Relaxed structures: Fm-3m NdSb(100) on Pbam Ca2SnO4(101)

6 cells of NdSb(100) on 2 of Ca2SnO4(101), with [001] along [10-1]; the film is strained by +3.5% and +1.1% in the plane and −0.3% along its normal. The learned potential PET-MAD placed the film on the substrate, for up to three pairs of terminations. DFT then relaxed up to 6 Å on each side of the interface, with the rest of the substrate held and the rest of the film rigid, and the same atoms of each slab alone.

The interface (52 Ca, 24 Nd, 104 O, 24 Sb and 26 Sn atoms), relaxed in r2SCAN+rVV10:
230
Lattice="6.612 0 0 0 19.3608 0 0 0 43.2" pbc="T T F"
O 5.605 3.101 6.656
O 1.818 4.417 6.655
O 5.605 12.781 6.656
O 1.818 14.097 6.655
Ca 2.651 6.386 6.878
Ca 2.651 16.066 6.878
Ca 3.397 2.906 7.108
Ca 3.397 12.586 7.108
Sn 6.514 4.737 7.209
Sn 6.514 14.417 7.209
O 0.427 6.706 7.316
O 0.427 16.387 7.316
O 4.245 0.355 7.819
O 4.538 5.499 7.808
O 4.245 10.035 7.819
O 4.538 15.18 7.808
O 1.658 1.763 8.098
O 1.658 11.444 8.098
Ca 5.302 7.932 8.218
Ca 5.302 17.612 8.218
Ca 6 1.692 8.457
Ca 6 11.372 8.457
Sn 2.438 0.045 8.669
O 2.933 7.764 8.723
Sn 2.438 9.726 8.669
O 2.933 17.444 8.723
O 0.106 4.415 9.246
O 0.433 9.137 9.245
O 0.106 14.095 9.246
O 0.433 18.818 9.245
O 4.084 3.009 9.413
O 4.084 12.689 9.413
Ca 1.092 6.633 9.68
Ca 1.092 16.314 9.68
Sn 4.742 4.872 9.847
Sn 4.742 14.553 9.847
Ca 1.826 3.113 10.041
Ca 1.826 12.794 10.041
O 5.438 6.75 10.252
O 5.438 16.43 10.252
O 2.827 5.352 10.643
O 2.827 15.032 10.643
O 2.655 0.42 10.671
O 2.655 10.101 10.671
O 0.004 1.847 10.85
O 0.004 11.528 10.85
Ca 3.619 7.895 11.103
Ca 3.619 17.576 11.103
Sn 0.641 9.668 11.301
Sn 0.641 19.348 11.301
Ca 4.364 1.798 11.44
Ca 4.364 11.479 11.44
O 1.336 7.797 11.683
O 1.336 17.478 11.683
O 5.097 4.365 11.917
O 5.097 14.045 11.917
O 5.326 9.205 12.048
O 5.326 18.886 12.048
O 2.471 2.97 12.304
O 2.471 12.65 12.304
Ca 6.111 6.599 12.494
Ca 6.111 16.279 12.494
Sn 3.155 4.84 12.693
Sn 3.155 14.521 12.693
Ca 0.199 3.082 12.892
Ca 0.199 12.762 12.892
O 3.838 6.711 13.081
O 3.838 16.391 13.081
O 0.983 0.475 13.338
O 0.983 10.156 13.338
O 1.212 5.316 13.468
O 1.212 14.996 13.468
O 4.97 1.871 13.725
O 4.97 11.551 13.725
Ca 1.997 7.922 13.914
Ca 1.997 17.602 13.914
Sn 5.653 0 14.113
Sn 5.653 9.68 14.113
Ca 2.697 1.759 14.312
Ca 2.697 11.439 14.312
O 6.336 7.81 14.502
O 6.336 17.49 14.502
O 3.482 4.365 14.758
O 3.482 14.045 14.758
O 3.711 9.205 14.889
O 3.711 18.886 14.889
O 0.856 2.97 15.145
O 0.856 12.65 15.145
Ca 4.495 6.599 15.335
Ca 4.495 16.279 15.335
Sn 1.54 4.84 15.534
Sn 1.54 14.521 15.534
Ca 5.196 3.082 15.733
Ca 5.196 12.762 15.733
O 2.223 6.711 15.922
O 2.223 16.391 15.922
O 5.98 0.475 16.179
O 5.98 10.156 16.179
O 6.209 5.316 16.309
O 6.209 14.996 16.309
O 3.355 1.871 16.566
O 3.355 11.551 16.566
Ca 0.382 7.922 16.755
Ca 0.382 17.602 16.755
Sn 4.038 0 16.954
Sn 4.038 9.68 16.954
Ca 1.082 1.759 17.153
Ca 1.082 11.439 17.153
O 4.721 7.81 17.343
O 4.721 17.49 17.343
O 1.867 4.365 17.599
O 1.867 14.045 17.599
O 2.096 9.205 17.73
O 2.096 18.886 17.73
O 5.853 2.97 17.986
O 5.853 12.65 17.986
Ca 2.88 6.599 18.176
Ca 2.88 16.279 18.176
Sn 6.536 4.84 18.375
Sn 6.536 14.521 18.375
Ca 3.58 3.082 18.574
Ca 3.58 12.762 18.574
O 0.608 6.711 18.763
O 0.608 16.391 18.763
O 4.365 0.475 19.02
O 4.365 10.156 19.02
O 4.603 5.306 19.137
O 4.616 14.999 19.124
O 1.754 1.871 19.419
O 1.721 11.57 19.397
Ca 5.37 7.941 19.58
Ca 5.348 17.578 19.677
Sn 2.417 9.718 19.777
Sn 2.44 19.35 19.779
Ca 6.092 1.795 19.995
Ca 6.029 11.463 20.007
O 3.091 7.858 20.162
O 3.058 17.497 20.284
O 0.302 4.365 20.415
O 0.23 13.969 20.419
O 0.419 9.292 20.493
O 0.503 18.899 20.541
O 4.302 2.979 20.84
O 4.198 12.581 20.795
Ca 1.304 6.6 20.968
Ca 1.2 16.06 21.04
Sn 4.988 4.883 21.189
Sn 4.912 14.465 21.183
Ca 2.062 3.135 21.392
Ca 1.954 12.68 21.418
O 5.652 6.768 21.553
O 3.017 14.956 21.719
O 5.574 16.345 21.656
O 2.695 0.506 21.851
O 2.65 10.255 21.869
O 3.087 5.403 21.95
O 0.194 1.991 22.377
Ca 3.72 8.03 22.433
O 0.042 11.559 22.363
Sn 0.742 0.084 22.517
Sn 0.657 9.656 22.53
Ca 3.646 17.658 22.611
O 1.455 7.892 22.846
Ca 4.439 1.698 22.852
O 5.46 18.917 22.955
Ca 4.317 11.43 23.072
O 5.429 4.476 23.207
O 4.836 13.752 23.17
O 1.08 15.138 23.301
O 2.863 3.125 23.604
O 5.476 9.266 23.551
Ca 6.45 6.679 23.788
Sn 2.987 14.572 23.792
Ca 6.272 16.748 23.871
O 1.531 18.243 23.936
Sn 3.522 5.024 23.998
O 2.368 12.617 23.997
Ca 0.143 13.246 24.025
Ca 0.641 3.371 24.148
O 4.189 6.962 24.313
O 4.123 16.08 24.493
O 1.559 5.367 24.595
Nd 4.77 8.609 25.904
Sb 1.517 8.783 26.427
Nd 1.656 18.465 26.371
Sb 5.109 11.983 26.493
Nd 1.952 11.916 26.562
Sb 1.407 15.172 26.616
Sb 4.949 18.53 26.61
Sb 4.914 5.326 26.727
Nd 4.678 15.335 26.715
Sb 1.47 2.23 26.831
Nd 1.595 5.573 26.855
Nd 4.768 2.227 26.995
Sb 4.882 8.719 29.723
Nd 1.581 8.755 29.754
Nd 4.947 11.902 29.761
Sb 1.65 11.956 29.782
Nd 1.567 15.187 29.833
Sb 1.575 18.382 29.795
Nd 4.876 18.368 29.839
Nd 1.536 2.23 29.926
Nd 4.848 5.558 29.899
Sb 4.864 15.171 29.861
Sb 4.832 2.263 29.964
Sb 1.538 5.512 29.954
Sb 1.564 2.27 33.004
Nd 4.878 2.269 33.032
Nd 1.572 5.495 33.032
Sb 4.87 5.497 33.004
Sb 1.564 8.724 33.004
Nd 4.878 8.722 33.032
Nd 1.572 11.949 33.032
Sb 4.87 11.95 33.004
Sb 1.564 15.177 33.004
Nd 4.878 15.176 33.032
Nd 1.572 18.403 33.032
Sb 4.87 18.404 33.004
Nd 1.568 2.273 36.163
Nd 4.874 5.5 36.163
Nd 1.568 8.727 36.163
Nd 4.874 11.954 36.163
Nd 1.568 15.181 36.163
Nd 4.874 18.407 36.163
Sb 4.873 2.273 36.324
Sb 1.568 5.5 36.324
Sb 4.873 8.727 36.324
Sb 1.568 11.954 36.324
Sb 4.873 15.18 36.324
Sb 1.568 18.407 36.324

The strained slab of Fm-3m NdSb(100) alone (24 Nd and 24 Sb atoms), relaxed in r2SCAN+rVV10:
48
Lattice="6.612 0 0 0 19.3608 0 0 0 23.04" pbc="T T F"
Sb 1.581 2.26 6.741
Sb 4.887 5.487 6.741
Sb 1.581 8.714 6.741
Sb 4.887 11.94 6.741
Sb 1.581 15.167 6.741
Sb 4.886 18.394 6.741
Nd 4.887 2.26 6.917
Nd 1.581 5.487 6.917
Nd 4.887 8.714 6.917
Nd 1.581 11.94 6.917
Nd 4.887 15.167 6.917
Nd 1.581 18.394 6.917
Nd 1.581 2.258 9.951
Sb 4.887 2.258 10.001
Sb 1.581 5.485 10
Nd 4.887 5.485 9.951
Nd 1.581 8.712 9.951
Sb 4.887 8.712 10
Sb 1.581 11.938 10.001
Nd 4.887 11.938 9.952
Nd 1.581 15.165 9.952
Sb 4.887 15.165 10.001
Sb 1.581 18.392 10
Nd 4.887 18.392 9.951
Sb 1.576 2.256 13.134
Sb 4.882 5.483 13.134
Sb 1.576 8.71 13.134
Sb 4.882 11.936 13.134
Sb 1.576 15.163 13.134
Sb 4.882 18.39 13.134
Nd 4.891 2.255 13.162
Nd 1.585 5.481 13.162
Nd 4.891 8.708 13.162
Nd 1.585 11.935 13.162
Nd 4.891 15.162 13.162
Nd 1.585 18.389 13.162
Nd 1.58 2.259 16.293
Nd 4.886 5.486 16.293
Nd 1.58 8.713 16.293
Nd 4.886 11.94 16.293
Nd 1.58 15.166 16.293
Nd 4.886 18.393 16.293
Sb 4.886 2.259 16.454
Sb 1.58 5.486 16.454
Sb 4.886 8.713 16.454
Sb 1.58 11.94 16.454
Sb 4.886 15.166 16.454
Sb 1.58 18.393 16.454
